Relaxed structures: Pm-3m VRh3(110) on I4/mmm MoSi2(101)

4 cells of VRh3(110) on 6 of MoSi2(101), with [1-1-2] along [11-1]; the film is strained by +3.9% and −3.0% in the plane and −0.1% along its normal. The learned potential PET-MAD placed the film on the substrate, for up to three pairs of terminations. DFT then relaxed up to 6 Å on each side of the interface, with the rest of the substrate held and the rest of the film rigid, and the same atoms of each slab alone.

The interface (24 Mo, 60 Rh, 48 Si and 20 V atoms), relaxed in r2SCAN+rVV10:
152
Lattice="-3.1979 8.4462 0 -9.5937 0 0 0 0 38.4" pbc="T T F"
Si -7.994 3.076 7.268
Si -4.796 3.076 7.268
Si -1.598 3.076 7.268
Si -9.593 7.3 7.268
Si -6.395 7.3 7.268
Si -3.197 7.3 7.268
Mo -7.993 0.642 8.165
Mo -4.795 0.642 8.165
Mo -1.597 0.642 8.165
Mo -9.592 4.865 8.165
Mo -6.394 4.865 8.165
Mo -3.196 4.865 8.165
Si -9.592 2.41 9.07
Si -6.394 2.41 9.07
Si -3.196 2.41 9.07
Si -11.191 6.633 9.07
Si -7.993 6.633 9.07
Si -4.795 6.633 9.07
Si -9.593 0.005 10.044
Si -6.396 0.005 10.044
Si -3.198 0.005 10.044
Si -11.192 4.228 10.044
Si -7.994 4.228 10.044
Si -4.796 4.228 10.044
Mo -7.995 1.795 11.065
Mo -4.797 1.795 11.065
Mo -1.599 1.795 11.065
Mo -9.594 6.018 11.065
Mo -6.396 6.018 11.065
Mo -3.198 6.018 11.065
Si -9.594 3.598 12.036
Si -6.396 3.598 12.036
Si -3.198 3.598 12.036
Si -11.193 7.821 12.036
Si -7.995 7.821 12.036
Si -4.797 7.821 12.036
Si -9.592 1.191 13.017
Si -6.405 1.193 13.02
Si -3.193 1.187 13.003
Si -11.193 5.415 13.017
Si -8.005 5.415 13.02
Si -4.788 5.409 13.003
Mo -8.006 2.982 13.998
Mo -4.797 2.983 13.973
Mo -1.591 2.996 14.007
Mo -9.604 7.203 13.999
Mo -6.398 7.21 13.968
Mo -3.188 7.216 13.993
Si -8.004 0.566 15.021
Si -4.81 0.568 14.969
Si -1.546 0.574 15.026
Si -9.605 4.792 15.022
Si -6.409 4.787 14.967
Si -3.126 4.798 15.041
Si -3.198 2.312 15.841
Si -4.795 6.531 15.818
Si -6.4 2.373 15.991
Si -7.986 6.597 15.992
Si -9.624 2.375 16.054
Si -11.215 6.611 16.063
Mo -4.784 4.185 16.805
Mo -6.376 8.399 16.82
Mo -7.995 4.189 16.877
Mo -9.562 8.397 16.87
Mo -3.201 8.361 16.972
Mo -1.585 4.141 17.062
Si -8.401 1.755 18.125
Si -9.965 6.022 18.122
Si -4.378 6.418 18.141
Si -2.888 2.263 18.203
Rh -6.25 2.429 18.547
Si -6.359 4.942 18.647
Si -4.707 0.69 18.661
Rh -7.863 6.694 18.683
Rh -0.86 1.92 19.303
Rh -8.827 3.998 19.326
Rh -4.045 4.17 19.311
Rh -2.368 6.181 19.312
Rh -5.508 8.139 19.31
Rh -10.368 8.368 19.374
Rh -3.439 1.851 20.548
V -1.661 4.029 20.496
Rh -9.683 6.114 20.744
Rh -3.212 8.288 20.697
V -8.062 1.921 20.773
Rh -6.447 4.032 20.772
V -4.834 6.172 20.785
V -8.088 8.179 20.916
Rh -5.693 1.91 22.002
Rh -0.909 1.939 21.961
Rh -8.829 4.041 22.02
Rh -4.056 3.967 22
Rh -7.283 6.148 21.986
Rh -2.504 6.127 21.982
Rh -10.444 8.226 22.036
Rh -5.684 8.272 21.981
Rh -8.09 1.904 23.328
V -3.24 1.924 23.339
Rh -1.658 4.033 23.324
V -9.669 6.137 23.332
Rh -4.871 6.124 23.314
V -3.283 8.244 23.256
V -6.478 4.014 23.367
Rh -8.055 8.255 23.379
Rh -5.67 1.911 24.648
Rh -0.873 1.91 24.649
Rh -8.868 4.023 24.648
Rh -4.071 4.022 24.649
Rh -7.269 6.133 24.649
Rh -2.472 6.134 24.648
Rh -10.467 8.245 24.649
Rh -5.67 8.246 24.648
V -8.069 1.91 25.98
Rh -3.273 1.91 25.98
Rh -6.471 4.022 25.98
V -1.673 4.022 25.98
Rh -9.669 6.133 25.98
V -4.871 6.133 25.98
V -8.069 8.245 25.98
Rh -3.273 8.245 25.98
Rh -5.666 1.915 27.308
Rh -0.872 1.908 27.306
Rh -8.864 4.026 27.308
Rh -4.07 4.019 27.306
Rh -7.268 6.131 27.306
Rh -2.468 6.138 27.308
Rh -10.466 8.242 27.306
Rh -5.666 8.249 27.308
Rh -8.069 1.909 28.615
V -3.274 1.912 28.64
V -6.472 4.024 28.64
Rh -1.673 4.021 28.615
V -9.67 6.135 28.64
Rh -4.871 6.132 28.615
Rh -8.069 8.244 28.615
V -3.274 8.247 28.64
Rh -5.663 1.894 30.025
Rh -0.875 1.925 30.029
Rh -8.861 4.006 30.025
Rh -4.073 4.036 30.029
Rh -7.271 6.148 30.029
Rh -2.465 6.117 30.025
Rh -5.663 8.229 30.025
Rh -10.469 8.259 30.029
V -8.068 1.909 31.021
V -1.672 4.021 31.021
V -4.87 6.132 31.021
V -8.068 8.244 31.021
Rh -3.272 1.907 31.174
Rh -6.469 4.019 31.174
Rh -9.667 6.13 31.174
Rh -3.272 8.242 31.174

The strained slab of Pm-3m VRh3(110) alone (60 Rh and 20 V atoms), relaxed in r2SCAN+rVV10:
80
Lattice="-3.1979 8.4462 0 -9.5937 0 0 0 0 25.6" pbc="T T F"
Rh -5.614 1.831 6.934
Rh -0.884 2.003 6.934
Rh -8.813 3.944 6.934
Rh -4.084 4.116 6.934
Rh -2.416 6.054 6.934
Rh -7.28 6.227 6.934
Rh -5.615 8.167 6.934
Rh -10.479 8.339 6.934
V -8.049 1.917 8.114
V -1.651 4.029 8.114
V -4.85 6.14 8.114
V -8.047 8.252 8.114
Rh -3.25 1.918 8.188
Rh -6.449 4.029 8.188
Rh -9.646 6.141 8.188
Rh -3.251 8.252 8.188
Rh -5.66 1.929 9.511
Rh -0.84 1.905 9.512
Rh -8.859 4.041 9.511
Rh -4.039 4.017 9.512
Rh -7.236 6.128 9.512
Rh -2.462 6.152 9.511
Rh -10.434 8.24 9.512
Rh -5.661 8.264 9.511
Rh -8.047 1.918 10.822
V -3.251 1.918 10.785
V -6.448 4.029 10.785
Rh -1.652 4.029 10.822
V -9.646 6.141 10.785
Rh -4.849 6.141 10.822
Rh -8.048 8.252 10.822
V -3.25 8.252 10.785
Rh -5.649 1.919 12.134
Rh -0.852 1.918 12.135
Rh -8.847 4.03 12.134
Rh -4.05 4.029 12.135
Rh -7.247 6.141 12.135
Rh -2.451 6.142 12.134
Rh -10.445 8.252 12.135
Rh -5.649 8.253 12.134
V -8.048 1.918 13.467
Rh -3.252 1.918 13.466
Rh -6.45 4.029 13.466
V -1.652 4.029 13.467
Rh -9.647 6.141 13.466
V -4.85 6.141 13.467
V -8.048 8.252 13.467
Rh -3.252 8.252 13.466
Rh -5.645 1.922 14.794
Rh -0.851 1.915 14.792
Rh -8.843 4.034 14.794
Rh -4.049 4.027 14.792
Rh -7.247 6.138 14.792
Rh -2.447 6.145 14.794
Rh -10.444 8.25 14.792
Rh -5.645 8.257 14.794
Rh -8.047 1.917 16.102
V -3.253 1.919 16.127
V -6.451 4.031 16.127
Rh -1.652 4.028 16.102
V -9.649 6.142 16.127
Rh -4.85 6.14 16.102
Rh -8.047 8.251 16.102
V -3.253 8.254 16.127
Rh -5.641 1.902 17.511
Rh -0.854 1.932 17.515
Rh -8.839 4.013 17.511
Rh -4.052 4.044 17.515
Rh -2.443 6.125 17.511
Rh -7.25 6.155 17.515
Rh -5.641 8.236 17.511
Rh -10.447 8.267 17.515
V -8.047 1.917 18.507
V -1.651 4.028 18.507
V -4.849 6.14 18.507
V -8.047 8.251 18.507
Rh -3.25 1.915 18.66
Rh -6.448 4.026 18.66
Rh -9.646 6.138 18.66
Rh -3.25 8.249 18.66

The interface (24 Mo, 60 Rh, 48 Si and 20 V atoms), relaxed in r2SCAN+rVV10:
152
Lattice="-3.1979 8.4462 0 -9.5937 0 0 0 0 38.4" pbc="T T F"
Si -7.994 3.076 7.296
Si -4.796 3.076 7.296
Si -1.598 3.076 7.296
Si -9.593 7.3 7.296
Si -6.395 7.3 7.296
Si -3.197 7.3 7.296
Mo -7.993 0.642 8.193
Mo -4.795 0.642 8.193
Mo -1.597 0.642 8.193
Mo -9.592 4.865 8.193
Mo -6.394 4.865 8.193
Mo -3.196 4.865 8.193
Si -9.592 2.41 9.099
Si -6.394 2.41 9.099
Si -3.196 2.41 9.099
Si -11.191 6.633 9.099
Si -7.993 6.633 9.099
Si -4.795 6.633 9.099
Si -9.593 0.005 10.072
Si -6.396 0.005 10.072
Si -3.198 0.005 10.072
Si -11.192 4.228 10.072
Si -7.994 4.228 10.072
Si -4.796 4.228 10.072
Mo -7.995 1.795 11.094
Mo -4.797 1.795 11.094
Mo -1.599 1.795 11.094
Mo -9.594 6.018 11.094
Mo -6.396 6.018 11.094
Mo -3.198 6.018 11.094
Si -9.594 3.598 12.064
Si -6.396 3.598 12.064
Si -3.198 3.598 12.064
Si -11.193 7.821 12.064
Si -7.995 7.821 12.064
Si -4.797 7.821 12.064
Si -9.591 1.196 13.049
Si -6.405 1.192 13.047
Si -3.189 1.186 13.033
Si -11.189 5.414 13.041
Si -8.011 5.413 13.049
Si -4.794 5.409 13.026
Mo -8.008 2.985 14.042
Mo -4.787 2.986 14.008
Mo -1.595 2.995 14.034
Mo -9.605 7.202 14.022
Mo -6.402 7.209 13.992
Mo -3.197 7.217 14.032
Si -4.791 0.549 14.989
Si -6.432 4.78 14.995
Si -3.131 4.797 15.044
Si -8.008 0.58 15.056
Si -1.522 0.581 15.073
Si -9.61 4.796 15.064
Si -4.833 6.538 15.811
Si -3.201 2.31 15.853
Si -6.393 2.354 16.01
Si -7.982 6.594 16.024
Si -9.672 2.415 16.139
Si -11.24 6.628 16.062
Mo -4.821 4.152 16.828
Mo -9.533 8.421 16.867
Mo -6.328 8.371 16.901
Mo -7.99 4.18 16.956
Mo -1.644 4.171 17.062
Mo -12.758 8.389 17.059
Si -8.344 1.8 18.139
Si -9.99 6.073 18.058
Si -4.445 6.499 18.107
Si -3.008 2.302 18.195
V -6.09 2.604 18.592
Rh -7.867 6.653 18.63
Si -4.763 0.635 18.684
Si -6.294 5.057 18.68
Rh -0.87 2.047 19.204
Rh -3.913 4.253 19.273
Rh -10.526 8.274 19.271
V -8.805 4.111 19.419
V -5.594 8.434 19.389
V -2.411 6.25 19.511
Rh -4.99 6.303 20.52
Rh -3.312 8.357 20.545
Rh -8.089 2.006 20.605
Rh -3.394 1.98 20.562
Rh -1.678 4.067 20.632
Rh -9.729 6.162 20.602
Rh -6.425 4.074 20.729
Rh -8.141 8.209 20.8
V -0.875 1.988 21.94
Rh -5.707 1.963 22.033
Rh -8.842 4.113 21.985
V -4.054 4.108 22
V -7.287 6.209 22
Rh -2.524 6.215 21.959
V -10.464 8.353 21.986
Rh -5.69 8.356 21.984
Rh -8.116 1.977 23.282
Rh -3.283 2.019 23.279
Rh -6.481 4.084 23.349
Rh -1.67 4.111 23.281
Rh -9.673 6.225 23.284
Rh -4.922 6.209 23.252
Rh -3.309 8.325 23.276
Rh -8.058 8.345 23.36
V -5.684 1.997 24.621
Rh -0.888 1.996 24.621
V -8.882 4.108 24.621
Rh -4.086 4.108 24.621
Rh -7.284 6.22 24.621
V -2.486 6.22 24.621
Rh -10.482 8.331 24.621
V -5.684 8.331 24.621
Rh -8.082 1.997 25.952
Rh -3.285 1.996 25.953
Rh -6.483 4.108 25.953
Rh -1.687 4.109 25.952
Rh -9.681 6.22 25.953
Rh -4.885 6.221 25.952
Rh -8.082 8.332 25.952
Rh -3.285 8.331 25.953
Rh -5.686 1.995 27.247
Rh -8.884 4.107 27.247
Rh -2.488 6.218 27.247
Rh -5.686 8.33 27.247
V -0.88 1.996 27.305
V -4.078 4.107 27.305
V -7.276 6.219 27.305
V -10.474 8.331 27.305
Rh -8.079 1.987 28.575
Rh -3.292 2.002 28.577
Rh -6.49 4.114 28.577
Rh -1.684 4.099 28.575
Rh -9.688 6.225 28.577
Rh -4.882 6.21 28.575
Rh -8.079 8.322 28.575
Rh -3.292 8.337 28.577
Rh -0.886 1.996 29.88
Rh -4.084 4.108 29.88
Rh -7.282 6.219 29.88
Rh -10.479 8.331 29.88
V -5.669 1.996 29.982
V -8.867 4.108 29.982
V -2.471 6.219 29.982
V -5.669 8.331 29.982
Rh -3.257 1.921 31.149
Rh -8.107 2.064 31.148
Rh -6.455 4.033 31.149
Rh -1.711 4.175 31.148
Rh -9.653 6.144 31.149
Rh -4.909 6.287 31.148
Rh -3.257 8.256 31.149
Rh -8.107 8.398 31.148

The strained slab of Pm-3m VRh3(110) alone (60 Rh and 20 V atoms), relaxed in r2SCAN+rVV10:
80
Lattice="-3.1979 8.4462 0 -9.5937 0 0 0 0 25.6" pbc="T T F"
Rh -0.884 1.998 6.934
Rh -4.082 4.11 6.934
Rh -7.28 6.221 6.934
Rh -10.477 8.333 6.934
V -5.68 1.998 7.087
V -8.878 4.11 7.087
V -2.482 6.222 7.087
V -5.68 8.333 7.087
Rh -8.074 2.008 8.051
Rh -3.287 1.988 8.051
Rh -6.485 4.1 8.051
Rh -1.679 4.119 8.051
Rh -9.683 6.212 8.051
Rh -4.876 6.231 8.051
Rh -8.074 8.342 8.051
Rh -3.287 8.323 8.051
Rh -5.681 1.998 9.459
V -0.882 1.998 9.481
Rh -8.879 4.109 9.459
V -4.08 4.11 9.481
V -7.278 6.221 9.481
Rh -2.483 6.221 9.459
V -10.476 8.333 9.481
Rh -5.681 8.332 9.459
Rh -8.087 2.003 10.803
Rh -3.274 1.992 10.804
Rh -6.472 4.104 10.804
Rh -1.692 4.115 10.803
Rh -9.67 6.216 10.804
Rh -4.889 6.227 10.803
Rh -8.087 8.338 10.803
Rh -3.274 8.327 10.804
V -5.68 1.998 12.133
Rh -0.884 1.998 12.133
V -8.878 4.11 12.133
Rh -4.082 4.109 12.133
Rh -7.28 6.221 12.133
V -2.482 6.221 12.133
Rh -10.478 8.333 12.133
V -5.68 8.333 12.133
Rh -8.078 1.999 13.464
Rh -3.281 1.998 13.465
Rh -6.479 4.109 13.465
Rh -1.683 4.11 13.464
Rh -9.677 6.221 13.465
Rh -4.88 6.222 13.464
Rh -8.078 8.334 13.464
Rh -3.281 8.333 13.465
Rh -5.682 1.997 14.759
V -0.876 1.997 14.817
Rh -8.88 4.108 14.759
V -4.074 4.109 14.817
V -7.272 6.22 14.817
Rh -2.484 6.22 14.759
V -10.47 8.332 14.817
Rh -5.682 8.331 14.759
Rh -8.075 1.989 16.087
Rh -3.288 2.004 16.089
Rh -6.486 4.115 16.089
Rh -1.68 4.1 16.087
Rh -9.684 6.227 16.089
Rh -4.878 6.212 16.087
Rh -8.075 8.323 16.087
Rh -3.288 8.338 16.089
Rh -0.882 1.998 17.392
Rh -4.08 4.109 17.392
Rh -7.277 6.221 17.392
Rh -10.475 8.332 17.392
V -5.665 1.998 17.494
V -8.863 4.109 17.494
V -2.467 6.221 17.494
V -5.665 8.332 17.494
Rh -3.253 1.923 18.661
Rh -8.102 2.065 18.661
Rh -6.451 4.034 18.661
Rh -1.707 4.177 18.661
Rh -9.649 6.146 18.661
Rh -4.905 6.288 18.661
Rh -3.253 8.257 18.661
Rh -8.102 8.4 18.661

The interface (24 Mo, 60 Rh, 48 Si and 20 V atoms), relaxed in r2SCAN+rVV10:
152
Lattice="-3.1979 8.4462 0 -9.5937 0 0 0 0 38.4" pbc="T T F"
Si -7.994 3.076 7.057
Si -4.796 3.076 7.057
Si -1.598 3.076 7.057
Si -9.593 7.3 7.057
Si -6.395 7.3 7.057
Si -3.197 7.3 7.057
Mo -7.993 0.642 7.953
Mo -4.795 0.642 7.953
Mo -1.597 0.642 7.953
Mo -9.592 4.865 7.953
Mo -6.394 4.865 7.953
Mo -3.196 4.865 7.953
Si -9.592 2.41 8.859
Si -6.394 2.41 8.859
Si -3.196 2.41 8.859
Si -11.191 6.633 8.859
Si -7.993 6.633 8.859
Si -4.795 6.633 8.859
Si -9.593 0.005 9.832
Si -6.396 0.005 9.832
Si -3.198 0.005 9.832
Si -11.192 4.228 9.832
Si -7.994 4.228 9.832
Si -4.796 4.228 9.832
Mo -7.995 1.795 10.854
Mo -4.797 1.795 10.854
Mo -1.599 1.795 10.854
Mo -9.594 6.018 10.854
Mo -6.396 6.018 10.854
Mo -3.198 6.018 10.854
Si -9.594 3.598 11.824
Si -6.396 3.598 11.824
Si -3.198 3.598 11.824
Si -11.193 7.821 11.824
Si -7.995 7.821 11.824
Si -4.797 7.821 11.824
Si -9.569 1.209 12.784
Si -6.409 1.195 12.817
Si -3.222 1.196 12.777
Si -11.172 5.419 12.796
Si -8.014 5.414 12.807
Si -4.8 5.407 12.785
Mo -7.999 3.005 13.822
Mo -4.798 2.98 13.803
Mo -1.601 2.99 13.751
Mo -9.606 7.219 13.82
Mo -6.411 7.196 13.758
Mo -3.181 7.218 13.767
Si -1.608 0.585 14.622
Si -8.019 0.576 14.827
Si -4.797 0.556 14.811
Si -6.419 4.764 14.804
Si -3.144 4.784 14.754
Si -9.607 4.787 14.851
Si -4.731 6.511 15.585
Si -3.089 2.328 15.727
Si -6.446 2.346 15.794
Si -8.021 6.578 15.791
Si -9.618 2.442 15.867
Si -11.223 6.643 15.852
Mo -6.223 8.262 16.549
Mo -0.199 0.068 16.601
Mo -4.722 4.114 16.613
Mo -1.652 4.189 16.713
Mo -9.564 8.419 16.788
Mo -8.002 4.22 16.87
Si -5.981 5.948 17.535
Si -8.1 1.577 17.805
Si -9.831 5.91 17.819
Si -4.258 1.266 17.94
Rh -1.927 1.546 18.263
Rh -5.991 2.676 18.273
Si -3.746 5.449 18.534
Rh -7.861 6.903 18.503
Rh -11.837 7.436 18.451
Si -10.12 3.385 18.728
Rh -5.009 7.318 19.319
Rh -8.137 2.994 19.719
V -3.49 3.071 19.703
Rh -11.31 5.159 19.671
V -9.721 0.857 19.824
V -6.572 5.015 19.836
Rh -5.168 0.717 19.938
V -9.893 7.339 19.981
Rh -2.56 0.962 20.858
Rh -8.873 5.189 20.942
Rh -5.737 2.983 21.004
Rh -4.257 5.16 20.95
Rh -7.468 0.931 21.12
Rh -10.546 3.053 21.084
Rh -12.237 7.233 21.071
Rh -7.176 7.22 21.071
Rh -3.373 3.046 22.297
Rh -9.844 0.899 22.386
V -8.236 3.037 22.424
V -11.366 5.125 22.413
Rh -6.58 5.085 22.389
Rh -9.77 7.236 22.418
V -5.003 7.265 22.4
V -4.935 0.905 22.475
Rh -7.389 0.905 23.733
Rh -2.629 0.91 23.652
Rh -10.59 3.01 23.725
Rh -5.752 3.006 23.691
Rh -8.991 5.118 23.676
Rh -4.167 5.133 23.68
Rh -12.168 7.248 23.722
Rh -7.369 7.221 23.714
V -9.783 0.903 25.035
Rh -4.986 0.903 25.035
Rh -8.184 3.015 25.035
V -3.387 3.015 25.035
Rh -11.382 5.126 25.035
V -6.585 5.127 25.035
V -9.783 7.238 25.035
Rh -4.986 7.238 25.035
Rh -2.581 0.904 26.334
Rh -5.779 3.015 26.334
Rh -8.977 5.127 26.334
Rh -12.175 7.238 26.334
Rh -7.386 0.909 26.36
Rh -10.584 3.021 26.36
Rh -4.188 5.132 26.36
Rh -7.386 7.244 26.36
Rh -9.784 0.903 27.639
Rh -3.388 3.015 27.639
Rh -6.586 5.126 27.639
Rh -9.784 7.238 27.639
V -4.981 0.89 27.739
V -8.179 3.002 27.739
V -11.377 5.113 27.739
V -4.981 7.225 27.739
Rh -2.623 0.87 28.951
Rh -5.821 2.981 28.951
Rh -9.019 5.093 28.951
Rh -12.216 7.204 28.951
Rh -7.394 0.902 29.058
Rh -10.592 3.013 29.058
Rh -4.196 5.125 29.058
Rh -7.394 7.236 29.058
V -9.753 0.929 30.167
V -3.357 3.041 30.167
V -6.555 5.152 30.167
V -9.753 7.264 30.167
Rh -4.955 0.95 30.3
Rh -8.153 3.061 30.3
Rh -11.351 5.173 30.3
Rh -4.955 7.284 30.3
Rh -2.091 1.497 31.406
Rh -5.289 3.608 31.406
Rh -8.487 5.72 31.406
Rh -11.685 7.831 31.406

The strained slab of Pm-3m VRh3(110) alone (60 Rh and 20 V atoms), relaxed in r2SCAN+rVV10:
80
Lattice="-3.1979 8.4462 0 -9.5937 0 0 0 0 25.92" pbc="T T F"
Rh -5.467 3.465 6.564
Rh -11.889 7.681 6.556
Rh -1.617 2.273 6.665
Rh -7.999 6.544 6.671
Rh -4.983 0.886 7.745
Rh -8.156 3.016 7.709
Rh -11.383 5.11 7.747
Rh -4.965 7.24 7.705
V -9.633 0.929 7.843
V -3.487 3.078 7.836
V -6.441 5.159 7.844
V -9.893 7.304 7.826
Rh -2.509 0.954 8.913
Rh -8.906 5.18 8.903
Rh -7.39 0.907 8.989
Rh -4.194 5.13 8.985
Rh -5.809 2.97 9.075
Rh -10.49 3.097 9.081
Rh -12.204 7.191 9.076
Rh -7.293 7.322 9.09
V -4.913 0.927 10.323
Rh -3.333 3.045 10.35
V -8.221 3.05 10.311
V -11.31 5.15 10.322
Rh -9.731 7.267 10.347
V -5.023 7.273 10.315
Rh -9.761 0.921 10.367
Rh -6.566 5.143 10.365
Rh -2.571 0.915 11.645
Rh -8.968 5.138 11.643
Rh -7.334 0.935 11.672
Rh -10.561 3.021 11.704
Rh -5.728 3.057 11.701
Rh -4.134 5.157 11.672
Rh -7.364 7.243 11.706
Rh -12.123 7.279 11.701
V -9.751 0.927 12.999
Rh -4.955 0.927 12.999
Rh -8.153 3.039 12.999
V -3.356 3.039 12.999
Rh -11.351 5.15 12.999
V -6.554 5.15 12.999
V -9.751 7.262 12.999
Rh -4.955 7.262 12.999
Rh -7.355 0.933 14.324
Rh -2.55 0.927 14.299
Rh -10.553 3.045 14.324
Rh -5.748 3.039 14.299
Rh -8.946 5.151 14.299
Rh -4.157 5.156 14.324
Rh -12.144 7.262 14.299
Rh -7.355 7.268 14.324
Rh -9.753 0.927 15.604
Rh -3.357 3.038 15.604
Rh -6.555 5.15 15.604
Rh -9.753 7.262 15.604
V -4.95 0.914 15.703
V -8.148 3.026 15.703
V -11.346 5.137 15.703
V -4.95 7.249 15.703
Rh -2.592 0.893 16.915
Rh -5.79 3.005 16.915
Rh -8.988 5.117 16.915
Rh -12.185 7.228 16.915
Rh -7.363 0.926 17.022
Rh -10.561 3.037 17.022
Rh -4.165 5.149 17.022
Rh -7.363 7.26 17.022
V -9.722 0.953 18.131
V -3.326 3.064 18.131
V -6.524 5.176 18.131
V -9.722 7.288 18.131
Rh -4.924 0.974 18.264
Rh -8.122 3.085 18.264
Rh -11.32 5.197 18.264
Rh -4.924 7.308 18.264
Rh -2.06 1.52 19.37
Rh -5.258 3.632 19.37
Rh -8.456 5.744 19.37
Rh -11.654 7.855 19.37
